Relaxed surfaces of RbScO2 (P63/mmc)

Miller indices refer to the conventional cell with roughly a = 3.2 Å, c = 12.8 Å. A slab's termination, or an adsorbate's site, needn't be the most stable one. Unless it was free, the lattice is the bulk crystal's, which may come from another functional.

A (0001) slab (8 O, 4 Rb and 4 Sc atoms), relaxed in r2SCAN:
16
Lattice="3.2501 0 0 0 5.6294 0 0 0 28.6802" pbc="T T F"
Rb 1.625 0.855 8.235
O 0 1.843 10.041
O 1.625 4.737 10.118
Sc 1.625 2.854 11.089
Sc 0 5.626 11.195
O 1.625 0.968 12.235
O 0 3.742 12.199
Rb 0 1.892 14.313
Rb 1.625 4.707 14.367
O 0 3.783 16.445
O 1.625 0.927 16.481
Sc 1.625 2.811 17.485
Sc 0 0.039 17.591
O 0 1.923 18.562
O 1.625 4.657 18.639
Rb 0 3.67 20.445

A (10-10) slab (32 O, 16 Rb and 16 Sc atoms), relaxed in r2SCAN with the first 32 atoms held:
64
Lattice="6.5003 0 0 0 12.7802 0 0 0 28.0971" pbc="T T F"
O 1.625 1.069 11.703
O 4.875 1.069 11.703
O 1.625 5.321 11.703
O 4.875 5.321 11.703
Rb 1.625 9.585 11.703
Rb 4.875 9.585 11.703
Sc 0 0 12.641
Sc 3.25 0 12.641
Sc 0 6.39 12.641
Sc 3.25 6.39 12.641
Rb 1.625 3.195 13.579
Rb 4.875 3.195 13.579
O 1.625 7.459 13.579
O 4.875 7.459 13.579
O 1.625 11.711 13.579
O 4.875 11.711 13.579
O 0 1.069 14.518
O 3.25 1.069 14.518
O 0 5.321 14.518
O 3.25 5.321 14.518
Rb 0 9.585 14.518
Rb 3.25 9.585 14.518
Sc 1.625 0 15.456
Sc 4.875 0 15.456
Sc 1.625 6.39 15.456
Sc 4.875 6.39 15.456
Rb 0 3.195 16.394
Rb 3.25 3.195 16.394
O 0 7.459 16.394
O 3.25 7.459 16.394
O 0 11.711 16.394
O 3.25 11.711 16.394
Rb 4.875 1.521 7.011
Rb 1.625 4.863 7.014
O 3.289 0.833 8.916
O 6.461 0.833 8.916
O 0.039 5.556 8.917
O 3.211 5.557 8.917
Sc 1.625 0.061 9.941
Sc 4.875 6.329 9.941
Sc 1.625 6.394 10.015
Sc 4.875 12.776 10.015
Rb 0 3.195 10.411
Rb 3.25 3.195 10.411
O 3.262 7.462 10.833
O 6.488 7.462 10.832
O 0.012 11.709 10.833
O 3.238 11.708 10.832
O 1.637 1.072 17.265
O 4.863 1.071 17.265
O 1.613 5.318 17.265
O 4.887 5.318 17.265
Rb 1.625 9.585 17.689
Rb 4.875 9.585 17.689
Sc 0 0.003 18.082
Sc 3.25 6.386 18.083
Sc 0 6.451 18.156
Sc 3.25 12.72 18.156
O 1.664 7.223 19.181
O 4.836 7.224 19.181
O 1.586 11.947 19.181
O 4.914 11.947 19.181
Rb 3.25 7.913 21.086
Rb 0 11.264 21.088

A (21-30) slab (40 O, 20 Rb and 20 Sc atoms), relaxed in r2SCAN:
80
Lattice="8.5991 0 0 0 12.7802 0 0 0 26.8932" pbc="T T F"
Rb 2.31 3.195 7.44
O 3.771 0.989 8.377
O 3.771 5.401 8.377
Rb 0.218 9.585 8.39
Rb 7.574 3.195 8.65
Sc 5.422 6.399 8.993
O 7.178 7.394 8.999
O 7.178 11.776 8.999
Sc 5.422 12.771 8.993
O 0.742 1.242 9.499
O 0.742 5.148 9.499
Sc 2.477 0.257 9.89
Sc 2.477 6.133 9.89
Rb 4.34 3.195 9.997
O 4.263 7.422 10.188
Rb 6.033 9.585 10.187
O 4.263 11.748 10.188
O 6.146 1.147 10.429
O 6.146 5.243 10.429
Sc 8.059 0.027 10.609
Sc 8.059 6.363 10.609
O 1.234 7.415 11.002
O 1.234 11.755 11.002
Rb 2.962 9.585 11.202
Rb 1.237 3.195 11.283
O 3.107 1.136 11.573
O 3.107 5.254 11.573
Sc 4.938 6.392 11.952
Sc 4.938 12.778 11.952
Rb 6.789 3.195 12.226
O 6.756 7.424 12.187
O 6.756 11.746 12.187
Rb 8.574 9.585 12.314
O 0.014 1.069 12.602
O 0.014 5.321 12.602
Sc 1.797 0.016 12.992
Sc 1.797 6.374 12.992
O 3.678 7.46 13.251
O 3.678 11.71 13.251
Rb 3.725 3.195 13.384
Rb 5.488 9.585 13.509
O 5.535 1.07 13.642
O 5.535 5.32 13.642
Sc 7.416 6.406 13.902
Sc 7.416 12.764 13.902
O 0.6 7.459 14.291
O 0.6 11.711 14.291
Rb 0.639 3.195 14.579
O 2.458 1.034 14.706
O 2.458 5.356 14.706
Rb 2.424 9.585 14.667
Sc 4.275 0.002 14.942
Sc 4.275 6.388 14.942
O 6.106 7.526 15.32
O 6.106 11.644 15.32
Rb 7.976 9.585 15.61
Rb 6.251 3.195 15.691
O 7.979 1.025 15.891
O 7.979 5.365 15.891
Sc 1.154 6.417 16.284
Sc 1.154 12.754 16.284
O 3.067 7.537 16.464
O 3.067 11.633 16.464
O 4.95 1.032 16.705
Rb 3.18 3.195 16.706
O 4.95 5.358 16.705
Rb 4.873 9.585 16.897
Sc 6.736 6.647 17.003
Sc 6.736 12.523 17.003
O 8.471 7.632 17.394
O 8.471 11.538 17.394
Sc 3.792 0.009 17.9
O 2.035 1.004 17.894
O 2.035 5.386 17.894
Sc 3.792 6.381 17.9
Rb 1.639 9.585 18.244
Rb 0.396 3.195 18.503
O 5.442 7.379 18.516
O 5.442 11.791 18.516
Rb 6.904 9.585 19.453

A (0001) slab (16 O, 8 Rb and 8 Sc atoms), relaxed in r2SCAN with the first 18 atoms held:
32
Lattice="3.2501 0 0 0 5.6294 0 0 0 41.4604" pbc="T T F"
Rb 0 1.876 14.34
Rb 1.625 4.691 14.34
O 1.625 0.938 16.466
O 0 3.753 16.466
Sc 0 0 17.535
Sc 1.625 2.815 17.535
O 0 1.876 18.604
O 1.625 4.691 18.604
Rb 1.625 0.938 20.73
Rb 0 3.753 20.73
O 0 1.876 22.857
O 1.625 4.691 22.857
Sc 0 0 23.925
Sc 1.625 2.815 23.925
O 1.625 0.938 24.994
O 0 3.753 24.994
Rb 0 1.876 27.12
Rb 1.625 4.691 27.12
Rb 1.625 0.846 8.233
O 0 1.834 10.041
O 1.625 4.726 10.118
Sc 1.625 2.843 11.09
Sc 0 5.617 11.193
O 1.625 0.956 12.235
O 0 3.733 12.2
O 0 3.771 29.225
O 1.625 0.919 29.261
Sc 1.625 2.802 30.267
Sc 0 0.028 30.37
O 0 1.912 31.343
O 1.625 4.649 31.419
Rb 0 3.661 33.227
